Relaxed structures from a DFT study of Co at the Σ7 (111) twist grain boundary in fcc Cu

They can include metastable forms and reference structures, such as a clean host or a free molecule. Learned potentials proposed many of the starting structures, and made any amorphous part.

A periodic cell (CoCu272, net moment 1.9 μB), relaxed in r2SCAN with the first 42 atoms held:
273
Lattice="10.0342 5.7932 0 -10.0342 5.7932 0 0.9193 1.8469 27.0566" pbc="T T T"
Cu -2.649 2.04 0.041
Cu -4.966 2.892 0.038
Cu 1.723 2.892 0.038
Cu -0.711 3.716 0.015
Cu 5.978 3.716 0.015
Cu -7.898 6.226 0.034
Cu -1.209 6.226 0.034
Cu 5.481 6.226 0.034
Cu -5.994 7.833 0.041
Cu 0.696 7.833 0.041
Cu -1.621 8.685 0.038
Cu 2.634 9.509 0.015
Cu -0.296 1.278 0.087
Cu -3.052 4.601 0.088
Cu 3.637 4.601 0.088
Cu -5.489 5.315 0.107
Cu 1.201 5.315 0.107
Cu 7.89 5.315 0.107
Cu -3.64 7.071 0.087
Cu 3.049 7.071 0.087
Cu 0.293 10.394 0.088
Cu 1.228 2.668 24.914
Cu -2.705 5.989 24.91
Cu 3.984 5.988 24.91
Cu -4.551 7.746 24.891
Cu 2.138 7.746 24.891
Cu 8.828 7.746 24.891
Cu -2.117 8.461 24.914
Cu 4.572 8.461 24.914
Cu 0.64 11.782 24.91
Cu 3.565 3.552 24.982
Cu -0.69 4.374 24.962
Cu -5.063 5.232 24.956
Cu 1.626 5.232 24.956
Cu -6.964 6.836 24.963
Cu -0.274 6.836 24.963
Cu 6.415 6.836 24.963
Cu 0.22 9.345 24.982
Cu 6.91 9.345 24.982
Cu -4.034 10.167 24.962
Cu 2.655 10.167 24.962
Cu -1.718 11.024 24.956
Cu 2.634 1.786 2.12
Cu 0.251 2.631 2.112
Cu -2.138 3.434 2.109
Cu 4.552 3.434 2.109
Cu -4.521 4.265 2.135
Cu 2.169 4.264 2.135
Cu -6.938 5.096 2.115
Cu -0.249 5.096 2.116
Cu 6.44 5.096 2.116
Cu -9.315 5.941 2.13
Cu -2.625 5.942 2.131
Cu 4.064 5.941 2.131
Cu -5.021 6.749 2.133
Cu 1.669 6.749 2.134
Cu 8.358 6.749 2.134
Cu -0.711 7.579 2.12
Cu 5.978 7.579 2.121
Cu -3.093 8.424 2.112
Cu 3.596 8.424 2.112
Cu 1.207 9.227 2.109
Cu -1.176 10.058 2.135
Cu 1.2 1.514 4.183
Cu -1.187 2.337 4.182
Cu -3.574 3.161 4.186
Cu 3.116 3.161 4.185
Cu -5.967 3.994 4.184
Cu 0.722 3.995 4.184
Cu -1.67 4.818 4.181
Cu 5.02 4.818 4.181
Cu -4.055 5.647 4.191
Cu 2.634 5.647 4.191
Cu 9.323 5.647 4.191
Cu -6.448 6.472 4.185
Cu 0.242 6.472 4.186
Cu 6.931 6.472 4.187
Cu -2.144 7.307 4.184
Cu 4.545 7.307 4.185
Cu -4.53 8.131 4.181
Cu 2.159 8.13 4.182
Cu -0.229 8.953 4.185
Cu -2.622 9.788 4.184
Cu 1.675 10.611 4.18
Cu -0.235 1.232 6.246
Cu 1.676 2.885 6.246
Cu -0.715 3.715 6.246
Cu -3.102 4.539 6.249
Cu 3.587 4.539 6.249
Cu -5.49 5.368 6.249
Cu -7.88 6.195 6.243
Cu -1.191 6.195 6.245
Cu 5.498 6.195 6.247
Cu -3.578 7.025 6.247
Cu 3.11 7.024 6.248
Cu -5.967 7.85 6.248
Cu 0.722 7.848 6.249
Cu 7.411 7.85 6.25
Cu -1.668 8.678 6.248
Cu 5.021 8.678 6.249
Cu -4.058 9.507 6.247
Cu 2.631 9.506 6.246
Cu 0.243 10.331 6.247
Cu 1.199 5.368 6.251
Cu 7.889 5.368 6.25
Cu 0.235 2.611 8.307
Cu -2.151 3.433 8.315
Cu 4.54 3.433 8.315
Cu -4.538 4.256 8.313
Cu 2.152 4.255 8.312
Cu -6.922 5.09 8.306
Cu -0.233 5.092 8.311
Cu 6.456 5.091 8.311
Cu -2.625 5.916 8.305
Cu 4.064 5.916 8.307
Cu -5.009 6.746 8.312
Cu 1.679 6.745 8.316
Cu 8.367 6.746 8.315
Cu -7.403 7.57 8.307
Cu -0.714 7.568 8.311
Cu 5.975 7.569 8.313
Cu -3.107 8.403 8.311
Cu 3.581 8.402 8.311
Cu 1.194 9.224 8.313
Cu -1.192 10.049 8.312
Cu 0.718 11.709 8.301
Cu 1.181 1.509 10.348
Cu -1.199 2.336 10.388
Cu -3.589 3.14 10.386
Cu 3.101 3.138 10.385
Cu 0.719 3.985 10.377
Cu -1.661 4.814 10.364
Cu 5.029 4.814 10.364
Cu -4.056 5.621 10.367
Cu 2.634 5.62 10.366
Cu -6.428 6.467 10.368
Cu 0.258 6.467 10.381
Cu 6.947 6.467 10.381
Cu -2.16 7.298 10.362
Cu 4.529 7.299 10.362
Cu -4.543 8.128 10.388
Cu 2.147 8.129 10.39
Cu -0.244 8.932 10.384
Cu -2.625 9.778 10.376
Cu 4.062 9.778 10.378
Cu 1.682 10.604 10.354
Cu -0.711 11.415 10.365
Cu -3.042 4.492 12.411
Cu 3.648 4.49 12.413
Cu -7.882 6.25 12.352
Cu -1.189 6.248 12.39
Cu 5.499 6.248 12.39
Cu -3.627 6.961 12.409
Cu 3.063 6.961 12.408
Cu 9.755 6.96 12.408
Cu 0.304 10.285 12.411
Cu 1.626 2.875 12.459
Cu -0.69 3.729 12.456
Cu -5.475 5.34 12.466
Cu 1.219 5.336 12.463
Cu 7.906 5.337 12.463
Cu -5.972 7.844 12.482
Cu 0.72 7.848 12.483
Cu 7.409 7.847 12.482
Cu -1.716 8.673 12.458
Cu 4.972 8.672 12.459
Cu -4.035 9.52 12.455
Cu 2.653 9.529 12.463
Cu 0.264 1.64 14.648
Cu 2.633 2.397 14.599
Cu -1.743 3.25 14.591
Cu 0.693 4.072 14.572
Cu -3.657 4.955 14.639
Cu 3.031 4.957 14.639
Cu -5.496 6.582 14.596
Cu 1.185 6.576 14.592
Cu 7.874 6.577 14.592
Cu -3.072 7.431 14.647
Cu 3.616 7.43 14.647
Cu -0.713 8.181 14.599
Cu 5.978 8.182 14.599
Cu -5.086 9.045 14.59
Cu 1.601 9.039 14.595
Cu -2.654 9.864 14.572
Cu 4.043 9.862 14.576
Cu -0.317 10.745 14.639
Co 2.121 11.473 14.627
Cu -1.228 5.67 14.665
Cu 5.461 5.672 14.665
Cu -0.27 2.995 16.672
Cu 2.121 3.798 16.668
Cu -2.186 4.626 16.694
Cu 4.503 4.625 16.693
Cu -6.459 5.457 16.67
Cu 0.232 5.458 16.675
Cu 6.922 5.458 16.674
Cu -4.079 6.302 16.69
Cu 2.609 6.302 16.688
Cu 9.3 6.3 16.686
Cu -8.375 7.11 16.686
Cu -1.686 7.112 16.693
Cu 5.004 7.111 16.693
Cu -5.995 7.939 16.677
Cu 0.695 7.939 16.68
Cu 7.386 7.94 16.679
Cu -3.614 8.787 16.67
Cu 3.076 8.787 16.669
Cu -1.223 9.588 16.667
Cu 5.469 9.588 16.669
Cu 1.162 10.42 16.689
Cu 1.171 2.707 18.74
Cu -3.13 3.53 18.748
Cu 3.558 3.53 18.747
Cu -0.737 4.363 18.746
Cu 5.952 4.363 18.744
Cu -5.034 5.189 18.742
Cu 1.656 5.189 18.743
Cu -6.947 6.841 18.745
Cu -0.257 6.842 18.748
Cu 6.433 6.842 18.747
Cu -4.56 7.677 18.743
Cu 2.13 7.676 18.744
Cu 8.819 7.675 18.743
Cu -2.173 8.501 18.741
Cu 4.516 8.501 18.741
Cu 0.214 9.323 18.747
Cu 2.608 10.156 18.745
Cu -1.689 10.982 18.742
Cu 0.696 11.809 18.749
Cu -2.648 6.016 18.752
Cu 4.041 6.017 18.75
Cu -1.695 3.258 20.811
Cu 0.699 4.092 20.808
Cu -3.603 4.915 20.815
Cu 3.086 4.915 20.814
Cu -1.217 5.739 20.813
Cu 5.473 5.739 20.812
Cu -5.52 6.574 20.807
Cu 1.17 6.574 20.808
Cu 7.859 6.574 20.808
Cu -3.129 7.399 20.805
Cu 3.561 7.399 20.805
Cu 10.251 7.399 20.804
Cu -7.433 8.227 20.812
Cu -0.743 8.227 20.814
Cu 5.946 8.226 20.813
Cu -5.04 9.052 20.812
Cu 1.649 9.052 20.811
Cu -2.646 9.885 20.807
Cu 4.044 9.885 20.808
Cu -0.259 10.708 20.814
Cu 2.128 11.532 20.811
Cu -0.246 2.996 22.861
Cu 2.136 3.826 22.888
Cu -2.164 4.629 22.886
Cu 4.526 4.63 22.886
Cu 0.217 5.475 22.877
Cu 6.907 5.475 22.876
Cu -4.092 6.304 22.863
Cu 2.598 6.304 22.863
Cu -8.386 7.113 22.867
Cu -1.696 7.113 22.868
Cu 4.993 7.113 22.868
Cu -6.009 7.957 22.881
Cu 0.68 7.957 22.881
Cu 7.37 7.957 22.881
Cu -3.591 8.79 22.862
Cu 3.098 8.79 22.862
Cu -1.209 9.62 22.887
Cu 5.48 9.619 22.888
Cu 1.181 10.423 22.885
Cu 3.562 11.268 22.876
Cu -0.747 12.098 22.863

A periodic cell (CoCu272, net moment 1.9 μB), relaxed in r2SCAN with the first 42 atoms held:
273
Lattice="10.0342 5.7932 0 -10.0342 5.7932 0 0.9193 1.8469 27.0566" pbc="T T T"
Cu -2.649 2.04 0.041
Cu -4.966 2.892 0.038
Cu 1.723 2.892 0.038
Cu -0.711 3.716 0.015
Cu 5.978 3.716 0.015
Cu -7.898 6.226 0.034
Cu -1.209 6.226 0.034
Cu 5.481 6.226 0.034
Cu -5.994 7.833 0.041
Cu 0.696 7.833 0.041
Cu -1.621 8.685 0.038
Cu 2.634 9.509 0.015
Cu -0.296 1.278 0.087
Cu -3.052 4.601 0.088
Cu 3.637 4.601 0.088
Cu -5.489 5.315 0.107
Cu 1.201 5.315 0.107
Cu 7.89 5.315 0.107
Cu -3.64 7.071 0.087
Cu 3.049 7.071 0.087
Cu 0.293 10.394 0.088
Cu 1.228 2.668 24.914
Cu -2.705 5.989 24.91
Cu 3.984 5.988 24.91
Cu -4.551 7.746 24.891
Cu 2.138 7.746 24.891
Cu 8.828 7.746 24.891
Cu -2.117 8.461 24.914
Cu 4.572 8.461 24.914
Cu 0.64 11.782 24.91
Cu 3.565 3.552 24.982
Cu -0.69 4.374 24.962
Cu -5.063 5.232 24.956
Cu 1.626 5.232 24.956
Cu -6.964 6.836 24.963
Cu -0.274 6.836 24.963
Cu 6.415 6.836 24.963
Cu 0.22 9.345 24.982
Cu 6.91 9.345 24.982
Cu -4.034 10.167 24.962
Cu 2.655 10.167 24.962
Cu -1.718 11.024 24.956
Cu 2.636 1.785 2.12
Cu 0.254 2.63 2.111
Cu -2.135 3.433 2.109
Cu 4.554 3.433 2.109
Cu -4.518 4.264 2.135
Cu 2.171 4.264 2.135
Cu -6.937 5.096 2.116
Cu -0.247 5.096 2.115
Cu 6.443 5.096 2.116
Cu -9.312 5.941 2.131
Cu -2.623 5.941 2.131
Cu 4.067 5.94 2.131
Cu -5.018 6.749 2.134
Cu 1.671 6.748 2.134
Cu 8.36 6.748 2.134
Cu -0.709 7.578 2.12
Cu 5.981 7.578 2.12
Cu -3.091 8.423 2.112
Cu 3.598 8.423 2.112
Cu 1.21 9.226 2.109
Cu -1.174 10.057 2.135
Cu 1.205 1.512 4.184
Cu -1.182 2.336 4.181
Cu -3.569 3.159 4.185
Cu 3.121 3.159 4.185
Cu -5.963 3.993 4.184
Cu 0.727 3.992 4.183
Cu -1.665 4.816 4.181
Cu 5.024 4.816 4.181
Cu -4.051 5.646 4.191
Cu 2.639 5.645 4.191
Cu 9.328 5.646 4.191
Cu -6.443 6.47 4.186
Cu 0.246 6.47 4.185
Cu 6.936 6.47 4.186
Cu -2.14 7.305 4.184
Cu 4.55 7.306 4.184
Cu -4.526 8.129 4.182
Cu 2.163 8.129 4.181
Cu -0.224 8.952 4.185
Cu -2.618 9.786 4.184
Cu 1.679 10.609 4.181
Cu -0.228 1.23 6.246
Cu 1.683 2.882 6.247
Cu -0.707 3.712 6.246
Cu -3.095 4.536 6.247
Cu 3.594 4.536 6.248
Cu -5.483 5.366 6.25
Cu 1.206 5.365 6.249
Cu -7.874 6.193 6.245
Cu -1.184 6.193 6.245
Cu 5.505 6.193 6.245
Cu -3.572 7.023 6.248
Cu 3.118 7.022 6.247
Cu -5.96 7.847 6.248
Cu 0.728 7.846 6.248
Cu 7.418 7.847 6.249
Cu -1.661 8.676 6.248
Cu 5.028 8.676 6.247
Cu -4.052 9.505 6.247
Cu 2.638 9.505 6.246
Cu 0.249 10.329 6.247
Cu 7.896 5.365 6.251
Cu 0.246 2.606 8.31
Cu -2.141 3.43 8.314
Cu 4.548 3.429 8.314
Cu -4.526 4.253 8.31
Cu 2.162 4.252 8.31
Cu -6.914 5.088 8.308
Cu -0.224 5.088 8.31
Cu 6.465 5.088 8.31
Cu -2.616 5.913 8.304
Cu 4.073 5.913 8.305
Cu -5.002 6.742 8.314
Cu 1.687 6.742 8.313
Cu 8.377 6.742 8.314
Cu -7.394 7.566 8.311
Cu -0.704 7.566 8.313
Cu 5.985 7.566 8.312
Cu -3.098 8.4 8.311
Cu 3.591 8.4 8.309
Cu 1.202 9.223 8.311
Cu -1.183 10.046 8.313
Cu 0.727 11.706 8.303
Cu 1.196 1.501 10.36
Cu -1.187 2.331 10.387
Cu -3.574 3.137 10.384
Cu 3.112 3.134 10.384
Cu 0.73 3.98 10.376
Cu -1.649 4.81 10.363
Cu 5.039 4.81 10.363
Cu -4.041 5.62 10.363
Cu 2.644 5.614 10.362
Cu -6.421 6.461 10.379
Cu 0.27 6.462 10.379
Cu 6.958 6.463 10.379
Cu -2.147 7.296 10.36
Cu 4.54 7.298 10.361
Cu -4.533 8.124 10.386
Cu 2.157 8.125 10.384
Cu -0.23 8.929 10.39
Cu -2.615 9.774 10.376
Cu 4.078 9.777 10.375
Cu 1.693 10.6 10.36
Cu -0.702 11.411 10.365
Cu -3.027 4.49 12.415
Cu 3.661 4.486 12.413
Cu -7.859 6.242 12.386
Cu -1.174 6.243 12.388
Cu 5.516 6.24 12.387
Cu -3.608 6.961 12.403
Cu 3.078 6.95 12.399
Cu 9.768 6.958 12.405
Cu 0.323 10.289 12.415
Cu 1.638 2.875 12.456
Cu -0.679 3.722 12.456
Cu -5.452 5.335 12.465
Cu 1.23 5.332 12.465
Cu 7.921 5.334 12.464
Cu -5.958 7.845 12.48
Cu 0.731 7.843 12.486
Cu 7.42 7.843 12.482
Cu -1.702 8.672 12.457
Cu 4.989 8.666 12.46
Cu -4.022 9.516 12.455
Co 2.678 9.506 12.457
Cu 0.258 1.642 14.648
Cu 2.625 2.39 14.6
Cu -1.75 3.251 14.589
Cu 0.684 4.073 14.572
Cu -3.675 4.952 14.634
Cu 3.02 4.956 14.634
Cu -5.516 6.578 14.593
Cu 1.173 6.577 14.594
Cu 7.864 6.578 14.593
Cu -3.089 7.432 14.648
Cu 3.597 7.437 14.643
Cu -0.725 8.178 14.604
Cu 5.969 8.182 14.604
Cu -5.095 9.045 14.588
Cu 1.586 9.044 14.594
Cu -2.661 9.866 14.572
Cu 4.026 9.866 14.578
Cu -0.327 10.749 14.635
Cu -1.245 5.671 14.664
Cu 5.446 5.674 14.665
Cu 2.1 11.465 14.663
Cu -0.278 2.995 16.671
Cu 2.112 3.799 16.665
Cu -2.198 4.626 16.692
Cu 4.492 4.627 16.691
Cu -6.469 5.461 16.677
Cu 0.22 5.46 16.673
Cu 6.91 5.46 16.673
Cu -4.091 6.302 16.686
Cu 2.599 6.302 16.687
Cu 9.288 6.304 16.686
Cu -8.385 7.114 16.692
Cu -1.697 7.112 16.694
Cu 4.992 7.113 16.691
Cu -6.003 7.942 16.677
Cu 0.685 7.941 16.682
Cu 7.375 7.942 16.68
Cu -3.623 8.789 16.67
Cu 3.065 8.788 16.673
Cu -1.232 9.591 16.665
Cu 5.456 9.591 16.67
Cu 1.147 10.421 16.694
Cu 1.164 2.71 18.741
Cu -3.138 3.531 18.749
Cu 3.551 3.531 18.746
Cu -0.745 4.365 18.743
Cu 5.945 4.365 18.743
Cu -5.041 5.19 18.743
Cu 1.648 5.19 18.742
Cu -6.954 6.844 18.748
Cu -0.266 6.842 18.749
Cu 6.424 6.843 18.746
Cu -4.568 7.677 18.742
Cu 2.122 7.677 18.744
Cu 8.811 7.677 18.743
Cu -2.181 8.503 18.741
Cu 4.508 8.502 18.742
Cu 0.206 9.325 18.748
Cu 2.6 10.158 18.745
Cu -1.697 10.983 18.741
Cu 0.689 11.811 18.75
Cu -2.657 6.017 18.751
Cu 4.033 6.017 18.75
Cu -1.7 3.26 20.811
Cu 0.693 4.093 20.807
Cu -3.609 4.916 20.815
Cu 3.081 4.915 20.814
Cu -1.222 5.739 20.812
Cu 5.468 5.74 20.812
Cu -5.525 6.575 20.808
Cu 1.165 6.574 20.809
Cu 7.854 6.574 20.808
Cu -3.133 7.4 20.804
Cu 3.556 7.4 20.805
Cu 10.246 7.4 20.804
Cu -7.438 8.228 20.813
Cu -0.748 8.228 20.813
Cu 5.941 8.227 20.813
Cu -5.045 9.053 20.81
Cu 1.644 9.053 20.812
Cu -2.651 9.886 20.807
Cu 4.038 9.886 20.808
Cu -0.264 10.709 20.814
Cu 2.123 11.533 20.812
Cu -0.249 2.997 22.862
Cu 2.133 3.827 22.888
Cu -2.167 4.63 22.886
Cu 4.523 4.63 22.885
Cu 0.215 5.475 22.876
Cu 6.904 5.475 22.876
Cu -4.094 6.305 22.863
Cu 2.596 6.305 22.863
Cu -8.388 7.114 22.867
Cu -1.699 7.113 22.868
Cu 4.991 7.114 22.868
Cu -6.012 7.958 22.881
Cu 0.678 7.957 22.881
Cu 7.367 7.957 22.881
Cu -3.594 8.79 22.861
Cu 3.096 8.79 22.862
Cu -1.212 9.62 22.887
Cu 5.478 9.62 22.888
Cu 1.178 10.423 22.886
Cu 3.559 11.269 22.877
Cu -0.749 12.098 22.863

A periodic cell (CoCu272, net moment 1.9 μB), relaxed in r2SCAN with the first 42 atoms held:
273
Lattice="10.0342 5.7932 0 -10.0342 5.7932 0 0.9193 1.8469 27.0566" pbc="T T T"
Cu -2.649 2.04 0.041
Cu -4.966 2.892 0.038
Cu 1.723 2.892 0.038
Cu -0.711 3.716 0.015
Cu 5.978 3.716 0.015
Cu -7.898 6.226 0.034
Cu -1.209 6.226 0.034
Cu 5.481 6.226 0.034
Cu -5.994 7.833 0.041
Cu 0.696 7.833 0.041
Cu -1.621 8.685 0.038
Cu 2.634 9.509 0.015
Cu -0.296 1.278 0.087
Cu -3.052 4.601 0.088
Cu 3.637 4.601 0.088
Cu -5.489 5.315 0.107
Cu 1.201 5.315 0.107
Cu 7.89 5.315 0.107
Cu -3.64 7.071 0.087
Cu 3.049 7.071 0.087
Cu 0.293 10.394 0.088
Cu 1.228 2.668 24.914
Cu -2.705 5.989 24.91
Cu 3.984 5.988 24.91
Cu -4.551 7.746 24.891
Cu 2.138 7.746 24.891
Cu 8.828 7.746 24.891
Cu -2.117 8.461 24.914
Cu 4.572 8.461 24.914
Cu 0.64 11.782 24.91
Cu 3.565 3.552 24.982
Cu -0.69 4.374 24.962
Cu -5.063 5.232 24.956
Cu 1.626 5.232 24.956
Cu -6.964 6.836 24.963
Cu -0.274 6.836 24.963
Cu 6.415 6.836 24.963
Cu 0.22 9.345 24.982
Cu 6.91 9.345 24.982
Cu -4.034 10.167 24.962
Cu 2.655 10.167 24.962
Cu -1.718 11.024 24.956
Cu 2.632 1.784 2.12
Cu 0.25 2.63 2.112
Cu -2.139 3.433 2.109
Cu 4.551 3.433 2.109
Cu -4.522 4.263 2.135
Cu 2.167 4.263 2.135
Cu -6.94 5.095 2.115
Cu -0.25 5.095 2.116
Cu 6.439 5.095 2.115
Cu -9.316 5.94 2.131
Cu -2.626 5.94 2.131
Cu 4.063 5.94 2.131
Cu -5.022 6.748 2.134
Cu 1.668 6.748 2.134
Cu 8.357 6.748 2.134
Cu -0.712 7.578 2.12
Cu 5.977 7.577 2.12
Cu -3.095 8.423 2.112
Cu 3.595 8.423 2.112
Cu 1.206 9.226 2.109
Cu -1.177 10.057 2.135
Cu 1.198 1.512 4.184
Cu -1.188 2.335 4.182
Cu -3.575 3.158 4.185
Cu 3.114 3.158 4.185
Cu -5.969 3.992 4.184
Cu 0.72 3.992 4.184
Cu -1.672 4.815 4.181
Cu 5.017 4.816 4.181
Cu -4.058 5.645 4.191
Cu 2.632 5.645 4.191
Cu 9.321 5.645 4.191
Cu -6.45 6.47 4.186
Cu 0.239 6.47 4.185
Cu 6.929 6.47 4.186
Cu -2.147 7.305 4.184
Cu 4.543 7.305 4.183
Cu -4.533 8.128 4.182
Cu 2.156 8.128 4.182
Cu -0.231 8.952 4.185
Cu -2.625 9.785 4.184
Cu 1.673 10.609 4.181
Cu -0.238 1.228 6.248
Cu 1.673 2.882 6.249
Cu -0.717 3.71 6.246
Cu -3.105 4.535 6.248
Cu 3.584 4.535 6.248
Cu 1.196 5.365 6.25
Cu 7.886 5.365 6.25
Cu -7.884 6.192 6.245
Cu -1.195 6.192 6.245
Cu 5.494 6.192 6.245
Cu -3.582 7.021 6.247
Cu 3.107 7.021 6.247
Cu -5.971 7.846 6.25
Cu 0.719 7.846 6.249
Cu 7.408 7.846 6.249
Cu -1.672 8.675 6.247
Cu 5.018 8.675 6.247
Cu -4.062 9.504 6.246
Cu 2.628 9.504 6.246
Cu 0.239 10.329 6.248
Cu -5.494 5.365 6.251
Cu 0.232 2.605 8.312
Cu -2.155 3.427 8.314
Cu 4.535 3.428 8.314
Cu -4.541 4.252 8.311
Cu 2.148 4.252 8.312
Cu -6.928 5.087 8.311
Cu -0.238 5.086 8.309
Cu 6.45 5.088 8.308
Cu -2.63 5.911 8.305
Cu 4.059 5.912 8.305
Cu -5.016 6.741 8.315
Cu 1.674 6.741 8.313
Cu 8.363 6.741 8.315
Cu -7.408 7.564 8.312
Cu -0.719 7.564 8.31
Cu 5.971 7.565 8.312
Cu -3.113 8.398 8.309
Cu 3.578 8.399 8.309
Cu 1.19 9.222 8.313
Cu -1.197 10.046 8.31
Cu 0.715 11.705 8.305
Cu 1.179 1.5 10.362
Cu -1.204 2.328 10.388
Cu -3.593 3.134 10.384
Cu 3.096 3.134 10.384
Cu 0.714 3.979 10.377
Cu -1.666 4.807 10.363
Cu 5.022 4.809 10.361
Cu -4.062 5.615 10.366
Cu 2.628 5.617 10.366
Cu -6.437 6.461 10.38
Cu 0.252 6.46 10.376
Cu 6.942 6.461 10.38
Cu -2.166 7.292 10.358
Cu 4.523 7.294 10.361
Cu -4.548 8.123 10.388
Cu 2.141 8.123 10.383
Cu -0.249 8.927 10.38
Cu -2.633 9.774 10.371
Cu 4.059 9.773 10.375
Cu 1.676 10.601 10.365
Cu -0.716 11.409 10.366
Cu -3.047 4.484 12.412
Cu 3.64 4.487 12.411
Cu -7.888 6.239 12.387
Cu -1.198 6.242 12.388
Cu 5.491 6.243 12.388
Cu -3.633 6.954 12.409
Cu 3.054 6.958 12.41
Cu 9.747 6.953 12.411
Cu 0.291 10.272 12.417
Cu 1.622 2.872 12.46
Cu -0.693 3.723 12.455
Cu -5.478 5.334 12.463
Cu 1.211 5.333 12.462
Cu 7.9 5.334 12.462
Cu -5.977 7.843 12.481
Cu 0.712 7.842 12.473
Cu 7.403 7.842 12.48
Cu -1.731 8.665 12.451
Cu 4.967 8.666 12.459
Cu -4.042 9.521 12.451
Cu 2.652 9.517 12.451
Cu 0.275 1.645 14.645
Cu 2.637 2.395 14.599
Cu -1.739 3.252 14.591
Cu 0.698 4.075 14.572
Cu -3.653 4.958 14.638
Cu 3.039 4.956 14.64
Cu -5.497 6.581 14.591
Cu 1.195 6.582 14.591
Cu 7.88 6.583 14.591
Cu -3.065 7.429 14.643
Cu 3.622 7.434 14.644
Co -0.7 8.201 14.598
Cu 5.981 8.189 14.599
Cu -5.081 9.044 14.59
Cu 1.613 9.048 14.588
Cu -2.647 9.868 14.567
Cu 4.042 9.869 14.571
Cu -0.308 10.76 14.645
Cu -1.22 5.677 14.667
Cu 5.468 5.675 14.665
Cu 2.124 11.472 14.667
Cu -0.265 2.999 16.67
Cu 2.125 3.8 16.666
Cu -2.182 4.63 16.694
Cu 4.509 4.628 16.693
Cu -6.454 5.462 16.674
Cu 0.235 5.465 16.673
Cu 6.926 5.463 16.674
Cu -4.078 6.305 16.687
Cu 2.616 6.304 16.688
Cu 9.302 6.31 16.69
Cu -8.372 7.115 16.692
Cu -1.682 7.118 16.693
Cu 5.008 7.115 16.691
Cu -5.99 7.944 16.677
Cu 0.704 7.942 16.681
Cu 7.389 7.945 16.678
Cu -3.607 8.79 16.665
Cu 3.083 8.79 16.67
Cu -1.219 9.594 16.668
Cu 5.471 9.594 16.666
Cu 1.162 10.419 16.692
Cu 1.174 2.711 18.74
Cu -3.128 3.533 18.747
Cu 3.562 3.533 18.746
Cu -0.733 4.366 18.745
Cu 5.956 4.365 18.743
Cu -5.031 5.191 18.742
Cu 1.659 5.192 18.742
Cu -6.944 6.845 18.746
Cu -0.254 6.845 18.749
Cu 6.436 6.845 18.747
Cu -4.557 7.679 18.741
Cu 2.134 7.679 18.745
Cu 8.822 7.68 18.744
Cu -2.172 8.504 18.743
Cu 4.52 8.504 18.74
Cu 0.217 9.326 18.748
Cu 2.611 10.159 18.744
Cu -1.686 10.985 18.743
Cu -2.646 6.019 18.751
Cu 4.045 6.019 18.751
Cu 0.7 11.812 18.75
Cu -1.693 3.261 20.811
Cu 0.701 4.094 20.808
Cu -3.602 4.916 20.815
Cu 3.088 4.917 20.814
Cu -1.215 5.741 20.812
Cu 5.475 5.741 20.812
Cu -5.517 6.576 20.807
Cu 1.172 6.575 20.808
Cu 7.862 6.576 20.809
Cu -3.127 7.401 20.805
Cu 3.564 7.401 20.805
Cu 10.253 7.401 20.804
Cu -7.431 8.229 20.812
Cu -0.741 8.229 20.813
Cu 5.949 8.229 20.813
Cu -5.038 9.054 20.81
Cu 1.651 9.054 20.811
Cu -2.644 9.888 20.808
Cu 4.046 9.887 20.807
Cu -0.256 10.71 20.815
Cu 2.13 11.534 20.812
Cu -0.245 2.997 22.862
Cu 2.137 3.827 22.888
Cu -2.163 4.631 22.886
Cu 4.527 4.631 22.885
Cu 0.218 5.476 22.876
Cu 6.908 5.476 22.876
Cu -4.091 6.305 22.863
Cu 2.599 6.305 22.863
Cu -8.384 7.114 22.867
Cu -1.695 7.114 22.868
Cu 4.995 7.114 22.868
Cu -6.008 7.958 22.881
Cu 0.681 7.958 22.881
Cu 7.371 7.958 22.881
Cu -3.59 8.791 22.862
Cu 3.099 8.791 22.862
Cu -1.208 9.621 22.888
Cu 5.481 9.62 22.888
Cu 1.182 10.424 22.886
Cu 3.563 11.269 22.876
Cu -0.745 12.099 22.863
